Relaxed structures from a DFT study of these cases:
- an O vacancy near the interface of amorphous Al2O3 on amorphous InGaZnO4
- an O vacancy with added 2 F near the interface of amorphous Al2O3 on amorphous InGaZnO4

They can include metastable forms and reference structures, such as a clean host or a free molecule. Learned potentials proposed many of the starting structures, and made any amorphous part.

A periodic cell (Al52F2Ga20In20O157Zn20, charge +1, net moment 1 μB), relaxed in r2SCAN:
271
Lattice="11 0 0 0 11 0 0 0 25.6374" pbc="T T T"
O 7.58 9.481 0.225
O 0.29 9.919 0.244
Ga 8.312 3.759 0.321
In 2.583 3.947 0.499
Zn 6.976 0.257 0.705
Zn 3.568 0.544 0.698
O 5.713 7.178 0.658
In 9.42 9.097 1.043
Ga 5.697 5.293 1.08
O 8.98 5.332 1.107
In 3.589 7.513 1.075
O 1.405 7.725 1.147
O 5.852 3.229 1.18
In 10.962 6.147 1.189
O 3.844 5.384 1.33
O 9.1 2.663 1.606
Zn 0 2.896 1.641
O 3.348 9.818 1.606
O 0.421 0.973 1.747
O 3.09 2.206 1.656
Zn 1.471 9.654 1.845
O 0.942 4.466 2.191
O 5.819 0.291 2.365
O 8.778 10.629 2.43
O 9.63 7.56 2.529
Ga 5.788 2.127 2.582
O 6.388 5.551 2.87
Zn 8.443 5.829 2.955
Ga 10.349 0.32 3.073
O 4.297 7.699 3.084
Ga 2.826 2.033 3.448
Zn 8.85 2.897 3.498
O 0.378 9.742 3.485
In 4.261 9.885 3.5
O 1.013 6.707 3.696
O 7.162 2.109 3.813
O 4.58 2.694 3.897
Zn 4.96 4.707 3.961
Ga 1.317 4.868 3.985
Ga 10.719 7.996 3.961
In 7.35 10.934 4.096
O 2.906 0.376 4.186
Zn 2.84 7.117 4.212
O 9.362 4.559 4.263
In 6.019 7.322 4.281
O 1.623 3.008 4.393
O 10.103 1.486 4.479
O 6.01 9.39 4.486
O 3.184 5.199 4.577
O 7.923 6.891 4.961
Zn 1.575 10.204 5.015
O 2.909 8.826 5.082
O 8.744 10.077 5.434
Ga 5.67 2.446 5.511
O 6.14 4.248 5.534
Zn 0.112 2.979 5.681
O 10.636 8.147 5.763
O 6.551 0.915 5.91
O 0.835 4.927 5.912
In 8.255 4.995 5.945
O 5.045 6.814 6.116
In 9.745 0.564 6.438
In 2.776 4.085 6.411
In 8.642 8.242 6.529
O 4.108 2.37 6.61
Zn 0.253 6.551 6.729
O 0.806 10.78 6.708
In 3.828 8.277 6.874
Zn 2.704 0.953 7.05
O 9.705 2.648 7.037
O 1.479 2.572 7.222
O 4.106 10.386 7.23
Zn 5.621 5.377 7.355
O 9.369 6.317 7.377
O 1.701 7.705 7.583
In 6.319 10.778 7.574
O 7.015 8.779 7.72
O 7.401 4.439 7.776
Ga 0.784 9.322 7.867
O 8.384 0.422 8.071
O 3.968 4.526 8.105
In 8.033 2.554 8.461
O 6.021 1.894 8.64
Ga 4.336 2.695 8.608
O 10.075 9.095 8.593
In 0.186 3.06 8.813
Zn 8.486 5.537 9.005
O 4.151 8.304 8.98
O 3.299 1.12 9.072
Ga 3.845 10.207 9.128
O 5.906 6.083 9.28
O 1.925 9.773 9.33
O 10.947 1.116 9.52
Zn 2.237 7.662 9.543
In 6.265 8.127 9.569
O 9.359 3.827 9.668
O 5.69 10.306 9.686
In 9.358 10.909 9.879
Zn 1.656 0.555 10.102
O 1.511 3.928 10.142
Ga 9.909 7.949 10.096
Ga 4.588 5.254 10.245
O 8.261 7.096 10.198
O 0.423 6.992 10.298
Zn 6.13 1.128 10.441
O 4.361 3.408 10.432
O 8.071 1.463 10.509
O 3.143 6.422 10.711
O 9.746 9.409 11.281
Ga 2.769 3.095 11.38
In 1.117 5.503 11.544
O 2.17 1.404 11.716
In 8.979 2.885 11.664
O 3.375 9.271 11.831
Zn 7.417 6.323 11.929
Ga 4.219 7.437 11.945
O 5.324 5.787 12.008
O 5.915 8.35 11.962
O 5.468 0.941 12.146
O 10.836 3.337 12.389
O 8.133 4.629 12.426
Zn 5.013 10.168 12.387
O 2.496 4.423 12.614
O 10.135 1.174 12.815
Ga 1 1.196 13.094
Ga 9.793 8.92 13.065
F 4.228 2.854 13.244
O 8.315 7.747 13.193
Ga 2.284 9.035 13.329
Zn 4.125 4.971 13.438
O 0.537 8.191 13.366
O 0.199 5.55 13.511
O 3.284 7.266 13.495
Ga 5.814 1.965 13.59
O 7.66 2.28 13.671
Ga 6.719 8.4 13.802
O 1.524 10.663 13.926
Al 0.094 3.901 14.142
Al 7.878 4.114 14.088
O 6.244 10.13 14.107
F 6.036 4.072 14.183
O 1.072 2.446 14.377
O 9.529 9.986 14.528
Al 0.556 6.869 14.58
In 9.257 1.151 14.814
O 9.445 3.612 14.889
O 7.59 5.605 15.073
O 3.108 9.16 15.099
O 5.771 7.56 15.239
Al 3.635 7.446 15.323
O 5.386 1.485 15.364
O 4.167 5.649 15.353
O 1.948 6.662 15.6
O 10.21 7.243 15.632
Al 1.974 10.387 15.685
Al 6.19 10.925 15.679
Al 5.896 5.684 15.805
O 3.099 3.38 15.895
O 0.675 4.244 16.005
Al 9.854 9.004 15.989
Al 1.456 2.476 16.124
Al 2.464 5.011 16.104
O 7.841 0.32 16.215
Al 8.66 6.523 16.171
O 2.301 0.956 16.324
Al 4.627 2.74 16.45
O 8.216 8.31 16.362
O 0.464 9.666 16.398
O 10.581 1.842 16.527
Al 9.843 3.525 16.729
O 5.796 4.092 16.769
O 5.531 9.735 16.802
Al 6.549 8.231 16.942
O 8.98 5.104 17.222
O 8.109 2.773 17.277
O 3.94 7.616 17.282
O 6.75 6.393 17.351
Al 7.318 4.291 17.647
O 2.736 10.111 17.695
Al 7.921 1.115 17.807
O 4.333 1.899 17.948
O 2.503 5.203 17.863
Al 4.198 9.263 17.86
O 1.578 2.57 18.072
Al 0.982 9.56 18.115
Al 2.66 1.014 18.171
Al 2.748 6.848 18.381
O 10.36 3.492 18.531
O 1.388 7.916 18.566
O 10.229 9.084 18.644
O 6.506 0.495 18.658
Al 10.916 1.759 18.653
Al 1.184 4.278 18.71
O 6.759 8.482 18.722
O 0.911 0.197 18.845
O 9.348 0.785 18.779
O 0.149 5.723 18.948
Al 9.485 5.027 19.247
Al 7.229 6.774 19.166
O 7.491 4.723 19.348
O 8.967 6.816 19.323
Al 10.72 7.423 19.311
Al 5.14 1.479 19.498
O 4.564 9.309 19.642
Al 9.492 10.286 19.703
Al 6.395 9.941 19.816
O 3.363 0.851 19.903
O 3.482 6.711 19.976
O 5.967 6.366 20.349
O 1.92 4.218 20.383
O 0.477 1.911 20.459
O 6.012 2.776 20.468
O 8.002 10.155 20.539
Al 0.992 0.195 20.744
Al 6.171 4.601 20.804
Al 4.866 7.739 20.767
O 5.587 0.321 20.896
O 2.066 9.741 20.861
O 9.784 4.695 20.974
O 0.117 7.464 21.039
Al 3.767 10.431 20.975
Al 2.975 5.458 21.104
O 10.454 10.389 21.125
Al 1.321 2.977 21.514
O 6.223 8.749 21.473
O 4.409 4.556 21.654
Al 6.618 1.634 21.84
Al 0.076 5.769 21.847
Al 1.67 8.168 21.801
O 3.632 8.257 22.015
O 1.849 6.278 22.185
Al 7.603 9.598 22.168
O 8.28 2.329 22.27
O 7.202 4.847 22.314
Al 8.879 4.18 22.414
O 2.722 2.444 22.52
O 1.024 0.476 22.557
O 0.469 3.977 22.659
O 3.885 10.918 22.78
Al 4.169 3.356 22.936
Al 10.623 10.246 22.904
O 7 0.088 23.029
O 9.078 9.071 23.018
O 5.629 2.379 23.144
O 9.805 5.926 23.122
Al 2.496 0.847 23.332
O 0.784 8.862 23.295
O 5.038 6.438 23.592
Al 4.16 7.91 23.644
Al 6.591 5.756 23.718
Al 9.295 7.453 23.783
Al 5.365 10.826 23.77
Al 8.721 1.72 23.894
O 10.017 0.534 24.209
O 9.329 3.537 24.219
O 7.592 7.161 24.203
O 5.374 9.117 24.263
Al 0.112 3.949 24.35
O 4.08 3.477 24.699
O 2.842 8.044 24.773
O 2.167 0.534 24.99
Al 5.73 2.638 25.037
Al 1.059 8.394 25.029
O 6.709 4.605 25.104
O 7.517 1.95 25.198
O 1.007 5.163 25.233
O 10.284 7.662 25.245
Al 6.572 8.217 25.213
O 5.213 0.808 25.254
O 0.61 2.586 25.352
Al 0.461 0.753 25.515

A periodic cell (Al52F2Ga20In20O157Zn20), relaxed in r2SCAN:
271
Lattice="11 0 0 0 11 0 0 0 25.6374" pbc="T T T"
O 7.584 9.487 0.218
O 0.29 9.92 0.238
Ga 8.312 3.763 0.321
In 2.579 3.949 0.499
Zn 6.964 0.259 0.693
Zn 3.568 0.543 0.688
O 5.718 7.189 0.665
In 9.422 9.096 1.046
Ga 5.697 5.3 1.082
O 8.977 5.336 1.109
In 3.587 7.516 1.075
O 1.4 7.726 1.137
O 5.847 3.228 1.179
In 10.96 6.147 1.182
O 3.842 5.39 1.313
O 3.088 2.202 1.647
O 9.1 2.665 1.603
Zn 0.001 2.891 1.642
O 3.352 9.812 1.595
O 0.415 0.969 1.743
Zn 1.475 9.653 1.842
O 0.944 4.467 2.177
O 5.82 0.285 2.35
O 8.793 10.614 2.443
O 9.641 7.554 2.525
Ga 5.799 2.119 2.58
O 6.389 5.545 2.868
Zn 8.447 5.824 2.966
Ga 10.364 0.307 3.086
O 4.298 7.694 3.083
Ga 2.836 2.022 3.443
Zn 8.86 2.883 3.503
O 0.394 9.731 3.487
In 4.268 9.876 3.494
O 1.033 6.701 3.684
O 7.176 2.087 3.804
O 4.59 2.676 3.895
Zn 4.978 4.69 3.977
Ga 1.325 4.861 3.977
Ga 10.733 7.982 3.959
In 7.369 10.924 4.109
O 2.898 0.356 4.161
Zn 2.858 7.102 4.233
O 9.369 4.55 4.259
In 6.026 7.313 4.287
O 1.614 2.998 4.358
O 10.104 1.469 4.487
O 6.025 9.381 4.461
O 3.193 5.179 4.565
O 7.931 6.878 4.963
Zn 1.585 10.187 5.036
O 2.925 8.815 5.093
Ga 5.678 2.429 5.523
O 6.165 4.226 5.526
O 8.757 10.071 5.457
Zn 0.116 2.956 5.666
O 10.642 8.121 5.755
O 6.559 0.895 5.912
O 0.843 4.917 5.902
In 8.275 4.979 5.956
O 5.045 6.804 6.111
In 2.778 4.064 6.407
In 9.755 0.552 6.479
In 8.657 8.232 6.548
O 4.116 2.349 6.6
Zn 0.268 6.541 6.743
O 0.806 10.751 6.72
In 3.841 8.274 6.893
O 9.7 2.644 7.025
Zn 2.724 0.939 7.068
O 1.478 2.532 7.176
O 4.113 10.387 7.24
Zn 5.635 5.379 7.37
O 9.382 6.307 7.379
O 1.703 7.698 7.608
In 6.338 10.786 7.603
O 7.02 8.775 7.723
O 7.413 4.439 7.78
Ga 0.795 9.32 7.916
O 8.397 0.42 8.114
O 3.984 4.516 8.059
In 8.053 2.565 8.5
O 6.036 1.899 8.637
Ga 4.353 2.709 8.612
O 10.085 9.086 8.623
In 0.205 3.05 8.79
Zn 8.5 5.536 9.022
O 4.176 8.312 8.978
O 3.316 1.127 9.079
Ga 3.858 10.204 9.148
O 5.936 6.077 9.281
O 1.943 9.77 9.357
O 10.959 1.1 9.492
Zn 2.233 7.6 9.565
In 6.28 8.127 9.588
O 9.396 3.835 9.655
O 5.708 10.322 9.698
O 1.572 3.963 10.017
In 9.36 10.935 9.953
Zn 1.672 0.558 10.116
Ga 9.924 7.955 10.14
O 8.274 7.099 10.214
Ga 4.645 5.275 10.311
O 0.42 6.968 10.347
O 4.391 3.428 10.425
Zn 6.143 1.158 10.458
O 8.079 1.514 10.536
O 3.225 6.452 10.703
Ga 2.746 3.153 11.314
O 9.757 9.414 11.316
In 0.88 5.358 11.575
O 2.11 1.482 11.702
In 9.109 2.865 11.72
O 3.376 9.304 11.822
Ga 4.221 7.47 11.948
O 5.367 5.828 12.044
Zn 7.459 6.324 11.959
O 5.921 8.389 11.959
O 5.416 0.969 12.138
O 10.894 3.606 12.3
O 8.13 4.607 12.417
Zn 5.02 10.184 12.388
O 2.504 4.487 12.536
O 10.03 1.086 12.808
Ga 0.877 1.264 13.038
Ga 9.801 8.997 13.13
O 8.334 7.784 13.204
F 4.279 2.954 13.272
Ga 2.28 9.084 13.316
Zn 4.067 5.049 13.434
O 0.538 8.277 13.443
O 3.301 7.315 13.514
Ga 5.787 1.964 13.592
O 7.591 2.333 13.743
O 0.236 5.658 13.653
Ga 6.732 8.422 13.8
O 1.534 10.747 13.866
Al 0.073 3.969 14.09
Al 7.88 4.146 14.091
O 6.253 10.155 14.104
F 6.023 4.265 14.24
O 1.007 2.487 14.358
O 9.504 9.986 14.634
Al 0.573 6.977 14.68
In 9.243 1.152 14.793
O 9.451 3.626 14.876
O 7.655 5.647 15.085
O 3.103 9.218 15.096
O 5.771 7.564 15.221
Al 3.646 7.494 15.333
O 5.343 1.484 15.362
O 4.145 5.685 15.369
Al 1.95 10.461 15.604
Al 5.906 5.648 15.72
O 1.97 6.735 15.684
Al 6.186 10.944 15.678
O 10.242 7.307 15.767
O 3.082 3.407 15.884
Al 1.434 2.509 16.103
O 0.672 4.264 16.063
Al 2.462 5.046 16.114
Al 9.844 9.05 16.125
O 7.822 0.367 16.221
Al 8.681 6.562 16.204
O 2.293 0.99 16.316
Al 4.608 2.758 16.436
O 8.186 8.324 16.396
O 0.502 9.719 16.383
O 10.579 1.86 16.548
Al 9.856 3.555 16.718
O 5.79 4.091 16.754
O 5.537 9.75 16.795
Al 6.51 8.209 16.932
O 8.99 5.13 17.243
O 8.107 2.819 17.29
O 6.732 6.375 17.349
O 3.962 7.665 17.295
Al 7.303 4.341 17.634
O 2.768 10.175 17.748
Al 7.909 1.161 17.803
O 4.331 1.929 17.947
O 2.522 5.224 17.877
Al 4.215 9.308 17.87
O 1.581 2.584 18.079
Al 1.027 9.602 18.083
Al 2.666 1.051 18.163
Al 2.75 6.882 18.361
O 10.366 3.516 18.536
O 10.203 9.11 18.54
Al 10.909 1.78 18.628
O 1.391 7.958 18.562
O 6.5 0.52 18.66
Al 1.179 4.298 18.683
O 6.718 8.481 18.722
O 0.889 0.211 18.848
O 9.334 0.812 18.776
O 0.152 5.754 18.933
Al 9.485 5.053 19.219
Al 7.216 6.78 19.159
O 7.478 4.754 19.348
O 8.961 6.849 19.307
Al 10.717 7.451 19.272
Al 5.139 1.511 19.494
O 4.565 9.346 19.658
Al 9.497 10.299 19.663
Al 6.394 9.96 19.805
O 3.361 0.9 19.913
O 3.476 6.743 19.966
O 1.907 4.239 20.372
O 5.962 6.39 20.365
O 0.463 1.923 20.458
O 6.011 2.803 20.468
O 8.01 10.146 20.514
Al 0.984 0.21 20.732
Al 6.172 4.626 20.801
Al 4.861 7.767 20.761
O 5.593 0.351 20.897
O 2.077 9.768 20.865
O 9.774 4.726 20.953
O 0.113 7.499 21.008
Al 3.768 10.476 20.964
Al 2.967 5.479 21.083
O 10.456 10.376 21.097
Al 1.31 2.997 21.497
O 6.215 8.775 21.484
O 4.397 4.576 21.652
Al 6.617 1.661 21.834
Al 0.063 5.798 21.813
Al 1.672 8.184 21.784
O 3.624 8.25 22.02
O 1.831 6.291 22.164
Al 7.607 9.615 22.151
O 8.283 2.345 22.264
O 7.203 4.858 22.316
Al 8.889 4.2 22.403
O 1.011 0.479 22.55
O 2.705 2.461 22.52
O 0.44 3.982 22.645
O 3.883 10.937 22.773
Al 4.159 3.37 22.929
Al 10.62 10.249 22.885
O 7.006 0.104 23.022
O 9.075 9.083 23.007
O 5.625 2.399 23.139
O 9.8 5.947 23.1
Al 2.484 0.858 23.322
O 0.779 8.866 23.285
O 5.038 6.443 23.614
Al 4.159 7.913 23.644
Al 6.592 5.762 23.721
Al 9.291 7.467 23.775
Al 5.366 10.832 23.755
Al 8.718 1.73 23.887
O 10.011 0.539 24.2
O 9.325 3.551 24.219
O 7.592 7.168 24.203
Al 0.111 3.948 24.341
O 5.37 9.127 24.263
O 4.073 3.482 24.695
O 2.839 8.05 24.77
O 2.163 0.537 24.981
Al 5.725 2.647 25.033
Al 1.056 8.398 25.02
O 6.707 4.611 25.108
O 5.211 0.814 25.24
O 7.514 1.958 25.192
O 1.004 5.164 25.222
O 10.28 7.667 25.238
Al 6.569 8.224 25.21
O 0.604 2.586 25.346
Al 0.456 0.752 25.509

A periodic cell (Al52F2Ga20In20O157Zn20, charge +1, net moment 1 μB), relaxed in r2SCAN:
271
Lattice="11 0 0 0 11 0 0 0 25.6374" pbc="T T T"
O 7.58 9.486 0.224
O 0.281 9.919 0.246
Ga 8.303 3.757 0.322
In 2.577 3.945 0.505
Zn 6.959 0.26 0.684
Zn 3.559 0.534 0.681
O 5.707 7.189 0.666
Ga 5.694 5.301 1.082
O 8.975 5.327 1.114
In 3.578 7.51 1.08
O 1.393 7.722 1.143
In 9.415 9.089 1.052
O 5.852 3.227 1.181
In 10.955 6.143 1.18
O 3.841 5.383 1.328
O 3.09 2.193 1.647
O 9.088 2.655 1.609
Zn 10.989 2.891 1.644
O 3.345 9.812 1.603
O 0.418 0.969 1.751
Zn 1.468 9.646 1.846
O 0.936 4.463 2.184
O 5.826 0.277 2.356
O 9.633 7.548 2.536
O 8.793 10.609 2.454
Ga 5.79 2.111 2.574
O 6.387 5.547 2.872
Zn 8.445 5.817 2.966
Ga 10.364 0.304 3.087
O 4.289 7.693 3.092
Ga 2.833 2.007 3.439
Zn 8.841 2.877 3.502
O 0.392 9.727 3.498
In 4.269 9.871 3.497
O 1.027 6.7 3.702
O 7.153 2.087 3.824
O 4.583 2.673 3.891
Zn 4.969 4.683 3.961
Ga 1.326 4.86 3.977
Ga 10.726 7.98 3.968
In 7.364 10.909 4.105
O 2.906 0.35 4.183
Zn 2.849 7.106 4.239
O 9.362 4.537 4.267
In 6.017 7.305 4.29
O 1.629 2.996 4.368
O 10.1 1.463 4.494
O 6.02 9.371 4.472
O 3.193 5.182 4.571
O 7.92 6.869 4.977
Zn 1.587 10.174 5.036
O 2.927 8.806 5.125
Ga 5.697 2.411 5.496
O 6.154 4.22 5.529
O 8.752 10.052 5.459
Zn 0.107 2.947 5.647
O 10.642 8.114 5.772
O 6.56 0.873 5.918
O 0.838 4.899 5.909
In 8.266 4.97 5.957
O 5.057 6.808 6.137
In 2.78 4.026 6.379
In 9.752 0.534 6.469
In 8.645 8.217 6.546
O 4.128 2.304 6.59
Zn 0.26 6.522 6.737
O 0.815 10.741 6.731
In 3.826 8.238 6.924
O 9.706 2.628 7.035
Zn 2.722 0.908 7.069
O 1.482 2.506 7.167
Zn 5.633 5.347 7.344
O 4.115 10.329 7.303
O 9.372 6.297 7.393
O 1.702 7.679 7.637
In 6.331 10.772 7.611
O 7.41 4.408 7.784
O 7.026 8.77 7.757
Ga 0.799 9.309 7.915
O 3.99 4.486 8.034
O 8.4 0.406 8.111
In 8.057 2.543 8.508
O 6.045 1.859 8.642
Ga 4.374 2.683 8.562
O 10.092 9.085 8.632
In 0.181 3.027 8.748
Zn 8.485 5.517 9.024
O 3.318 1.122 9.088
O 4.142 8.25 9.063
Ga 3.845 10.182 9.203
O 5.979 6.076 9.269
O 1.932 9.761 9.384
O 10.952 1.102 9.518
Zn 2.221 7.594 9.594
In 6.309 8.123 9.617
O 9.398 3.822 9.682
O 5.691 10.294 9.733
In 9.362 10.916 9.939
O 1.53 3.968 9.988
Zn 1.669 0.571 10.116
Ga 9.929 7.962 10.138
O 8.3 7.082 10.237
Ga 4.763 5.242 10.332
O 4.436 3.417 10.392
O 0.437 6.981 10.357
Zn 6.134 1.147 10.473
O 8.073 1.481 10.543
O 3.286 6.415 10.702
Ga 2.769 3.174 11.209
O 9.752 9.409 11.325
In 0.711 5.301 11.512
O 2.109 1.545 11.686
In 9.094 2.811 11.752
O 3.416 9.306 11.816
Zn 7.533 6.336 11.999
Ga 4.28 7.492 11.973
O 5.962 8.402 11.972
O 5.42 5.834 12.055
O 5.373 1.03 12.15
O 10.886 3.582 12.33
O 2.644 4.745 12.251
O 8.159 4.597 12.425
Zn 5.055 10.218 12.405
O 10.065 1.078 12.834
Ga 0.906 1.293 13.05
Ga 9.821 9.009 13.138
F 4.124 2.994 13.217
O 8.356 7.778 13.239
Ga 2.301 9.104 13.306
O 0.562 8.287 13.424
Zn 4.133 5.072 13.456
O 3.336 7.318 13.51
Ga 5.744 2.066 13.582
O 0.341 5.638 13.628
O 7.621 2.288 13.705
Ga 6.756 8.435 13.828
O 1.563 10.769 13.86
Al 0.057 3.982 14.132
Al 7.86 4.113 14.087
O 6.257 10.166 14.096
F 6.011 4.075 14.152
O 1.084 2.555 14.33
Al 0.602 6.984 14.653
O 9.51 9.971 14.652
In 9.23 1.119 14.798
O 9.436 3.669 14.881
O 7.563 5.625 15.065
O 3.123 9.234 15.076
O 5.766 7.603 15.246
O 5.324 1.523 15.337
Al 3.662 7.518 15.335
O 4.165 5.692 15.354
Al 1.97 10.468 15.609
O 1.989 6.75 15.671
O 10.24 7.28 15.712
Al 6.162 10.975 15.661
Al 5.886 5.726 15.828
O 3.081 3.436 15.888
Al 1.434 2.525 16.1
O 0.662 4.283 16.055
Al 2.447 5.064 16.125
Al 8.672 6.541 16.142
Al 9.865 9.024 16.143
O 7.798 0.367 16.218
O 2.293 1.009 16.308
Al 4.602 2.78 16.442
O 8.198 8.301 16.376
O 0.525 9.698 16.366
O 10.575 1.873 16.494
Al 9.833 3.553 16.719
O 5.787 4.115 16.752
O 5.534 9.778 16.794
Al 6.534 8.257 16.948
O 8.957 5.135 17.216
O 8.098 2.809 17.28
O 3.957 7.675 17.293
O 6.7 6.412 17.37
Al 7.301 4.324 17.645
O 2.769 10.183 17.72
Al 7.9 1.153 17.804
O 4.328 1.943 17.945
O 2.516 5.24 17.881
Al 4.218 9.319 17.873
O 1.567 2.596 18.069
Al 1.033 9.606 18.074
Al 2.662 1.06 18.159
Al 2.753 6.895 18.374
O 10.345 3.516 18.526
O 10.193 9.11 18.501
Al 10.908 1.787 18.646
O 1.389 7.966 18.563
O 6.493 0.53 18.666
Al 1.17 4.31 18.686
O 6.743 8.514 18.726
O 0.893 0.216 18.835
O 9.339 0.808 18.755
O 0.133 5.757 18.902
Al 9.472 5.061 19.227
Al 7.215 6.801 19.166
O 7.48 4.759 19.347
O 8.957 6.856 19.314
Al 10.714 7.452 19.267
Al 5.134 1.521 19.498
O 4.565 9.349 19.656
Al 9.492 10.295 19.652
Al 6.391 9.976 19.82
O 3.357 0.903 19.904
O 3.474 6.748 19.975
O 1.891 4.251 20.373
O 5.961 6.4 20.363
O 0.461 1.925 20.452
O 6.008 2.812 20.467
O 8.011 10.172 20.52
Al 0.987 0.208 20.726
Al 6.166 4.633 20.808
Al 4.859 7.773 20.773
O 5.584 0.36 20.9
O 2.08 9.769 20.856
O 9.778 4.728 20.953
O 0.121 7.494 20.998
Al 3.767 10.482 20.966
Al 2.962 5.484 21.091
O 10.463 10.362 21.078
Al 1.302 3.001 21.5
O 6.218 8.787 21.477
O 4.391 4.579 21.651
Al 6.615 1.669 21.838
Al 0.063 5.8 21.823
Al 1.673 8.189 21.786
O 3.623 8.258 22.026
O 1.829 6.295 22.174
Al 7.607 9.625 22.155
O 8.281 2.351 22.263
O 7.202 4.864 22.315
Al 8.888 4.206 22.406
O 1.006 0.483 22.538
O 2.7 2.465 22.517
O 0.434 3.983 22.65
O 3.877 10.943 22.773
Al 4.152 3.375 22.933
Al 10.618 10.25 22.878
O 7.001 0.11 23.023
O 9.076 9.086 23.003
O 5.621 2.406 23.14
O 9.793 5.952 23.099
Al 2.476 0.861 23.32
O 0.777 8.869 23.284
O 5.034 6.447 23.607
Al 6.588 5.766 23.723
Al 4.152 7.916 23.651
Al 9.285 7.47 23.777
Al 5.36 10.836 23.756
Al 8.717 1.732 23.885
O 10.01 0.539 24.195
O 9.321 3.553 24.222
O 7.587 7.173 24.206
Al 0.108 3.944 24.347
O 5.365 9.13 24.264
O 4.068 3.483 24.698
O 2.832 8.05 24.777
O 2.153 0.533 24.977
Al 5.721 2.65 25.032
Al 1.05 8.399 25.022
O 6.701 4.614 25.109
O 5.206 0.817 25.242
O 7.511 1.959 25.19
O 1.003 5.159 25.227
O 10.276 7.666 25.239
Al 6.563 8.227 25.214
O 0.597 2.582 25.354
Al 0.449 0.749 25.512
